Relaxed point defects in BaPd2BiSb (P21/m)

Each is one defect in a periodic cell, named by the atoms that it adds and removes. Nearby atoms may have rearranged, and its site needn't be the most stable one. Unless it was free, the lattice is the bulk crystal's, which may come from another functional.

One Ba vacancy (Ba11Bi12Pd24Sb12), relaxed in r2SCAN+rVV10:
59
Lattice="-9.6208 0 -0.0115 0.1564 0 -10.8711 0.3128 -14.3561 -21.7421" pbc="T T T"
Ba -3.193 -13.16 -30.024
Bi -5.65 -13.16 -27.23
Bi -0.779 -13.16 -27.233
Bi -3.213 -10.782 -27.183
Pd -3.215 -13.16 -25.677
Pd -8.037 -13.16 -25.644
Ba -5.652 -10.777 -24.352
Ba -0.81 -10.781 -24.338
Sb -7.943 -13.16 -22.958
Sb -3.114 -13.16 -22.997
Sb -7.976 -8.38 -23.019
Sb -3.164 -8.392 -23
Pd -8.298 -10.762 -21.751
Pd -3.506 -10.777 -21.755
Pd -5.468 -13.16 -21.75
Pd -0.655 -13.16 -21.674
Pd -5.521 -8.406 -21.733
Pd -0.706 -8.384 -21.731
Sb -5.864 -10.811 -20.487
Sb -1.029 -10.779 -20.487
Ba -8.163 -8.383 -19.168
Ba -3.359 -8.378 -19.162
Pd -5.734 -10.75 -17.831
Pd -0.991 -10.741 -17.824
Pd -5.772 -5.982 -17.816
Pd -0.951 -5.982 -17.798
Bi -8.18 -10.819 -16.413
Bi -5.793 -8.38 -16.3
Bi -0.966 -8.379 -16.288
Bi -8.179 -5.982 -16.315
Bi -3.373 -5.982 -16.322
Bi -5.793 -3.583 -16.3
Bi -0.966 -3.585 -16.288
Pd -8.198 -8.421 -14.821
Pd -3.391 -8.385 -14.804
Pd -3.391 -3.579 -14.804
Pd -8.198 -3.543 -14.821
Ba -5.8 -5.982 -13.454
Ba -1.001 -5.982 -13.451
Sb -8.132 -3.583 -12.148
Sb -3.32 -3.571 -12.129
Pd -8.455 -5.982 -10.896
Pd -3.633 -5.982 -10.881
Pd -5.677 -3.558 -10.862
Pd -0.862 -3.58 -10.86
Pd -8.454 -1.201 -10.88
Pd -3.663 -1.186 -10.884
Sb -5.994 -5.982 -9.621
Sb -1.179 -5.982 -9.598
Sb -6.021 -1.153 -9.616
Sb -1.185 -1.184 -9.616
Ba -8.319 -3.58 -8.297
Ba -3.515 -3.586 -8.291
Pd -5.891 -1.214 -6.96
Pd -1.147 -1.223 -6.953
Bi -8.336 -1.145 -5.542
Bi -3.526 -1.182 -5.441
Ba -5.965 -1.186 -2.61
Ba -1.123 -1.182 -2.596
